Relaxed structures from a DFT study of Si on N's site at the prismatic stacking fault on (11-20) in GaN (P63mc)

They can include metastable forms and reference structures, such as a clean host or a free molecule. Learned potentials proposed many of the starting structures, and made any amorphous part.

A guest at one site (Ga120N119Si, charge -1), relaxed in r2SCAN:
240
Lattice="10.3685 0 0 0 11.0286 0 -2.5921 0 24.0629" pbc="T T T"
Ga 0.089 0.914 0.731
Si 3.257 0.916 0.731
Ga 5.46 0.914 0.731
N 8.468 0.917 0.731
N 0.649 4.585 0.731
Ga 2.607 4.555 0.731
N 5.811 4.576 0.731
Ga 7.762 4.597 0.731
Ga 0.003 6.422 0.731
N 3.225 6.406 0.731
Ga 5.176 6.415 0.731
N 8.414 6.435 0.731
Ga 2.515 9.879 0.731
N 0.554 10.026 0.731
N 5.948 10.037 0.731
Ga 7.87 10.077 0.731
Ga 7.87 1.85 2.35
Ga -0.01 3.708 2.337
Ga 5.188 3.654 2.337
N 8.422 3.714 2.331
N 0.638 7.32 2.338
N 5.82 7.331 2.329
Ga 7.767 7.342 2.328
Ga 5.187 9.184 2.305
N 0.554 1.869 2.395
N 5.948 1.865 2.386
N 3.235 3.761 2.403
Ga 2.594 7.282 2.354
N 3.235 9.083 2.378
Ga -0.009 9.158 2.353
N 8.422 9.169 2.361
Ga 2.514 1.941 2.523
Ga 5.187 0.932 3.91
N 0.636 4.602 3.948
N 5.821 4.595 3.937
Ga 7.766 4.599 3.925
Ga -0.011 6.43 3.934
Ga 5.182 6.43 3.926
N 8.407 6.436 3.933
N 0.649 10.103 3.926
Ga 2.606 10.116 3.907
N 5.809 10.108 3.916
Ga 7.761 10.107 3.922
Ga -0.011 0.906 3.958
N 3.235 0.929 4.044
N 8.421 0.903 3.959
Ga 2.589 4.628 3.978
N 3.235 6.438 3.977
N 0.635 1.838 5.549
N 5.818 1.838 5.533
Ga 7.765 1.841 5.521
Ga -0.007 3.672 5.522
Ga 5.18 3.674 5.52
N 8.409 3.679 5.523
N 0.632 7.357 5.526
Ga 2.587 7.378 5.531
N 5.818 7.358 5.522
Ga 7.769 7.361 5.515
Ga -0.002 9.195 5.514
N 3.224 9.207 5.534
Ga 5.173 9.196 5.507
N 8.41 9.197 5.524
Ga 2.589 1.844 5.591
N 3.226 3.682 5.558
Ga -0.015 0.911 7.116
Ga 5.175 0.912 7.108
N 8.406 0.93 7.12
N 0.63 4.595 7.117
Ga 2.581 4.62 7.12
N 5.816 4.595 7.115
Ga 7.765 4.611 7.099
Ga -0.012 6.427 7.102
Ga 5.173 6.429 7.099
N 8.407 6.445 7.11
N 3.223 6.452 7.124
N 0.631 10.108 7.114
Ga 2.583 10.13 7.109
N 5.816 10.106 7.109
Ga 7.765 10.125 7.099
N 3.229 0.928 7.169
N 0.639 1.843 8.702
N 5.826 1.842 8.698
Ga 2.582 1.868 8.731
Ga 7.767 1.863 8.704
Ga -0.01 3.665 8.704
N 3.233 3.69 8.706
Ga 5.177 3.665 8.703
N 8.416 3.686 8.691
N 0.64 7.355 8.691
Ga 2.584 7.381 8.709
N 5.825 7.355 8.69
Ga 7.768 7.376 8.698
Ga -0.008 9.177 8.7
N 3.233 9.201 8.699
Ga 5.176 9.178 8.698
N 8.417 9.199 8.69
Ga 7.773 4.589 10.246
Ga -0.003 6.456 10.247
Ga 5.182 6.456 10.248
Ga 7.773 10.1 10.246
Ga -0.005 0.938 10.251
Ga 5.182 0.94 10.251
N 3.243 0.984 10.274
N 8.424 0.98 10.256
N 0.648 4.548 10.255
N 5.833 4.547 10.256
Ga 2.589 4.593 10.256
N 3.241 6.5 10.261
N 8.424 6.497 10.253
N 0.649 10.058 10.254
Ga 2.591 10.103 10.253
N 5.832 10.059 10.254
Ga 2.589 0.936 12.108
Ga 7.772 0.937 12.097
N 0.648 0.978 12.093
N 5.833 0.979 12.098
N 3.24 4.549 12.101
N 8.424 4.547 12.094
Ga -0.004 4.59 12.096
Ga 5.181 4.589 12.099
N 0.648 6.498 12.094
Ga 2.589 6.457 12.103
N 5.832 6.497 12.096
Ga 7.773 6.455 12.097
Ga -0.003 10.099 12.097
N 3.24 10.056 12.101
Ga 5.181 10.099 12.099
N 8.424 10.057 12.094
Ga -0.011 1.864 13.635
Ga 5.174 1.863 13.644
Ga 2.582 3.664 13.646
Ga 7.766 3.664 13.642
Ga -0.011 7.378 13.643
Ga 5.175 7.377 13.647
Ga 2.582 9.176 13.65
Ga 7.766 9.177 13.644
N 3.232 1.842 13.661
N 8.414 1.841 13.653
N 0.639 3.687 13.652
N 5.823 3.686 13.658
N 3.232 7.355 13.663
N 8.415 7.354 13.657
N 0.639 9.199 13.656
N 5.823 9.2 13.66
N 0.63 0.931 15.216
Ga 2.579 0.913 15.244
N 5.812 0.931 15.233
Ga 7.761 0.912 15.237
Ga -0.014 4.616 15.235
N 3.221 4.595 15.237
Ga 5.17 4.613 15.245
N 8.404 4.595 15.232
N 0.629 6.447 15.231
Ga 2.579 6.427 15.247
N 5.812 6.446 15.238
Ga 7.762 6.427 15.243
Ga -0.013 10.128 15.24
N 3.22 10.108 15.24
Ga 5.17 10.126 15.245
N 8.405 10.108 15.235
Ga -0.011 1.85 16.799
N 3.223 1.843 16.819
Ga 5.174 1.847 16.825
N 8.405 1.843 16.81
N 0.63 3.686 16.808
Ga 2.583 3.679 16.828
N 5.813 3.684 16.823
Ga 7.766 3.68 16.824
Ga -0.01 7.363 16.821
N 3.222 7.356 16.825
Ga 5.174 7.36 16.831
N 8.405 7.355 16.821
N 0.63 9.197 16.816
Ga 2.582 9.193 16.833
N 5.814 9.196 16.823
Ga 7.766 9.192 16.828
N 0.637 0.919 18.357
Ga 2.586 0.921 18.414
N 5.814 0.922 18.405
Ga 7.764 0.921 18.403
N -1.962 4.601 18.407
Ga -0.009 4.608 18.4
N 3.224 4.602 18.411
Ga 5.175 4.6 18.421
N 0.631 6.444 18.402
Ga 2.584 6.439 18.423
N 5.815 6.437 18.415
Ga 7.767 6.437 18.418
N -1.961 10.114 18.41
Ga -0.007 10.118 18.412
N 3.224 10.112 18.418
Ga 5.175 10.114 18.421
Ga -0.003 1.841 19.935
N -1.957 1.84 19.976
N 3.226 1.84 19.994
Ga 5.173 1.838 20.004
N 0.634 3.678 19.968
Ga 2.587 3.675 20.006
N 5.817 3.675 20.003
Ga 7.769 3.674 20.002
N -1.961 7.359 19.999
Ga -0.006 7.374 19.995
N 3.226 7.36 20.005
Ga 5.177 7.358 20.011
N 0.632 9.203 19.993
Ga 2.581 9.198 20.019
N 5.818 9.193 20.002
Ga 7.774 9.196 20.01
N 0.642 0.928 21.481
Ga -0.003 4.626 21.546
N 0.643 6.436 21.548
Ga 2.595 0.932 21.616
N 5.829 0.901 21.566
Ga 7.766 0.906 21.566
N -1.957 4.603 21.576
N 3.229 4.596 21.589
Ga 5.174 4.597 21.599
Ga 2.59 6.431 21.6
N 5.815 6.434 21.592
Ga 7.765 6.431 21.591
N -1.944 10.104 21.598
Ga 0.014 10.115 21.618
N 3.216 10.109 21.61
Ga 5.168 10.106 21.603
Ga -0.079 1.941 23.002
N -2.039 1.869 23.13
N 3.356 1.865 23.14
N 0.643 3.761 23.122
N 0.643 9.083 23.148
Ga 5.278 1.849 23.175
Ga 2.596 3.654 23.189
N 5.83 3.713 23.195
Ga 7.767 3.708 23.187
N -1.954 7.32 23.186
Ga 0.002 7.281 23.171
N 3.228 7.331 23.196
Ga 5.175 7.342 23.197
Ga 2.595 9.184 23.22
N 5.83 9.168 23.164
Ga 7.768 9.158 23.172

A guest at one site (Ga120N119Si, charge -1), relaxed in r2SCAN:
240
Lattice="10.3685 0 0 0 11.0286 0 -2.5921 0 24.0629" pbc="T T T"
Ga 5.186 0.911 0.715
Ga 5.187 6.41 0.746
Ga -0.011 6.464 0.747
N 8.421 6.47 0.74
N 0.637 10.076 0.747
N 5.819 10.087 0.738
Ga 7.766 10.098 0.737
N 3.234 0.81 0.787
Ga -0.01 0.886 0.762
N 8.421 0.896 0.77
N 0.552 4.626 0.804
N 5.947 4.621 0.795
Ga 7.869 4.606 0.759
N 3.234 6.517 0.812
Ga 2.593 10.038 0.764
Ga 2.512 4.697 0.933
N 0.648 1.832 2.336
Ga 2.605 1.843 2.316
N 5.808 1.837 2.325
Ga 7.76 1.834 2.331
Ga 5.186 3.689 2.319
N 5.82 7.352 2.346
Ga 7.765 7.354 2.335
Ga -0.012 9.187 2.343
Ga 5.181 9.187 2.335
N 8.406 9.191 2.342
Ga -0.012 3.663 2.368
N 8.42 3.658 2.368
N 0.634 7.359 2.357
Ga 2.588 7.383 2.388
N 3.234 9.193 2.387
N 3.234 3.684 2.454
Ga -0.004 0.924 3.923
N 3.223 0.933 3.942
Ga 5.172 0.925 3.916
N 8.409 0.922 3.932
N 5.817 4.595 3.941
Ga 7.764 4.595 3.93
Ga -0.009 6.43 3.931
Ga 5.178 6.431 3.929
N 8.408 6.433 3.93
N 0.63 10.115 3.934
Ga 2.585 10.132 3.94
N 5.817 10.116 3.93
Ga 7.768 10.116 3.923
N 0.634 4.596 3.957
Ga 2.588 4.599 4
N 3.225 6.436 3.966
N 0.63 1.84 5.525
Ga 2.585 1.848 5.523
N 5.815 1.838 5.519
Ga 7.767 1.844 5.514
Ga -0.013 3.676 5.531
Ga 5.177 3.676 5.522
N 8.405 3.681 5.531
N 0.629 7.356 5.527
Ga 2.583 7.367 5.535
N 5.815 7.356 5.525
Ga 7.767 7.358 5.513
Ga -0.01 9.192 5.516
N 3.222 9.203 5.534
Ga 5.175 9.194 5.513
N 8.406 9.196 5.521
N 3.228 3.678 5.579
Ga -0.014 0.912 7.1
N 3.221 0.93 7.118
Ga 5.171 0.912 7.098
N 8.405 0.93 7.109
N 0.628 4.595 7.121
Ga 2.578 4.616 7.132
N 5.815 4.595 7.116
Ga 7.762 4.612 7.104
Ga -0.014 6.428 7.103
N 3.221 6.448 7.126
Ga 5.172 6.427 7.103
N 8.405 6.446 7.11
N 0.628 10.108 7.11
Ga 2.579 10.129 7.108
N 5.814 10.108 7.109
Ga 7.763 10.126 7.098
N 0.639 1.839 8.688
N 5.823 1.839 8.688
Ga 2.583 1.862 8.705
Ga 7.766 1.861 8.698
Ga -0.012 3.661 8.704
N 3.233 3.684 8.709
Ga 5.175 3.663 8.703
N 8.414 3.684 8.69
N 0.639 7.357 8.689
Ga 2.582 7.381 8.709
N 5.823 7.355 8.69
Ga 7.766 7.377 8.698
Ga -0.011 9.178 8.699
N 3.232 9.202 8.694
Ga 5.175 9.178 8.699
N 8.415 9.2 8.687
Ga -0.004 0.938 10.245
Ga 5.181 0.938 10.246
N 8.423 0.98 10.25
N 0.648 4.547 10.249
Ga 7.771 4.587 10.245
Ga -0.004 6.456 10.244
Ga 5.18 6.455 10.248
N 8.423 6.496 10.249
N 0.647 10.059 10.249
Ga 7.772 10.1 10.245
N 3.24 0.98 10.255
N 5.832 4.546 10.253
Ga 2.588 4.587 10.257
N 3.24 6.497 10.257
Ga 2.589 10.102 10.25
N 5.832 10.059 10.251
Ga 2.589 0.938 12.1
Ga 7.772 0.937 12.096
N 0.647 0.98 12.089
N 5.831 0.98 12.092
N 3.241 4.548 12.097
N 8.423 4.545 12.088
Ga -0.005 4.586 12.088
Ga 5.181 4.587 12.097
N 0.647 6.497 12.087
Ga 2.588 6.456 12.101
N 5.832 6.496 12.093
Ga 7.772 6.454 12.095
Ga -0.004 10.101 12.094
N 3.24 10.059 12.095
Ga 5.181 10.101 12.098
N 8.423 10.058 12.091
Ga -0.01 1.862 13.639
Ga 5.174 1.861 13.645
N 0.64 3.683 13.635
Ga 2.583 3.662 13.643
Ga 7.765 3.661 13.636
Ga -0.011 7.38 13.635
Ga 5.174 7.377 13.645
N 0.639 9.201 13.65
Ga 2.583 9.178 13.646
Ga 7.766 9.177 13.642
N 3.231 1.839 13.658
N 8.415 1.839 13.653
N 5.823 3.684 13.652
N 3.232 7.356 13.657
N 8.415 7.355 13.651
N 5.823 9.2 13.656
N 0.629 0.93 15.226
Ga 2.579 0.912 15.247
N 5.813 0.929 15.234
Ga 7.763 0.911 15.242
Ga -0.014 4.615 15.212
N 3.223 4.594 15.229
Ga 5.17 4.612 15.239
N 8.404 4.594 15.22
N 0.629 6.448 15.218
Ga 2.579 6.427 15.243
N 5.813 6.445 15.234
Ga 7.762 6.427 15.238
Ga -0.013 10.128 15.236
N 3.221 10.107 15.236
Ga 5.171 10.125 15.245
N 8.405 10.107 15.231
Ga -0.007 1.847 16.82
N 3.223 1.838 16.826
Ga 5.175 1.843 16.83
N 8.406 1.84 16.818
N 0.636 3.678 16.765
Ga 2.585 3.676 16.823
N 5.813 3.68 16.813
Ga 7.764 3.675 16.812
Ga -0.009 7.366 16.809
N 3.223 7.356 16.82
Ga 5.175 7.358 16.83
N 8.406 7.355 16.815
N 0.63 9.202 16.81
Ga 2.583 9.193 16.831
N 5.814 9.195 16.823
Ga 7.767 9.192 16.826
Ga -0.004 4.598 18.344
N 0.631 0.932 18.402
Ga 2.58 0.925 18.428
N 5.817 0.922 18.412
Ga 7.773 0.923 18.419
N -1.958 4.595 18.386
N 3.225 4.595 18.404
Ga 5.172 4.595 18.413
N 0.633 6.436 18.378
Ga 2.586 6.431 18.416
N 5.816 6.432 18.413
Ga 7.768 6.429 18.412
N -1.962 10.114 18.409
Ga -0.007 10.131 18.404
N 3.225 10.115 18.415
Ga 5.176 10.115 18.42
N 0.641 3.684 19.89
N -1.945 1.831 20.007
Ga 0.013 1.842 20.028
N 3.215 1.836 20.019
Ga 5.167 1.834 20.012
Ga 2.594 3.688 20.025
N 5.828 3.657 19.975
Ga 7.765 3.662 19.975
N -1.958 7.359 19.986
Ga -0.004 7.383 19.956
N 3.228 7.352 19.998
Ga 5.173 7.353 20.009
N 0.642 9.193 19.957
Ga 2.589 9.187 20.009
N 5.814 9.19 20.001
Ga 7.764 9.187 20
Ga -0.08 4.697 21.411
N -2.04 4.625 21.539
N 3.355 4.621 21.549
N 0.642 6.517 21.532
N 0.642 0.81 21.557
Ga 2.594 0.911 21.629
N 5.829 0.896 21.574
Ga 7.767 0.885 21.581
Ga 5.277 4.605 21.585
Ga 2.595 6.41 21.598
N 5.828 6.47 21.604
Ga 7.766 6.464 21.596
Ga 0.001 10.037 21.58
N -1.955 10.076 21.596
N 3.227 10.087 21.606
Ga 5.174 10.098 21.606
Ga -0.078 1.606 23.203
N -2.039 1.754 23.203
N 3.355 1.764 23.203
Ga 5.277 1.805 23.203
Si 0.663 3.672 23.203
Ga 2.867 3.67 23.204
N 5.875 3.673 23.203
Ga 7.864 3.67 23.203
N -1.944 7.341 23.203
Ga 0.013 7.311 23.203
N 3.218 7.332 23.203
Ga 5.169 7.353 23.203
N 0.632 9.162 23.203
Ga 2.583 9.171 23.203
N 5.821 9.191 23.203
Ga 7.778 9.178 23.203
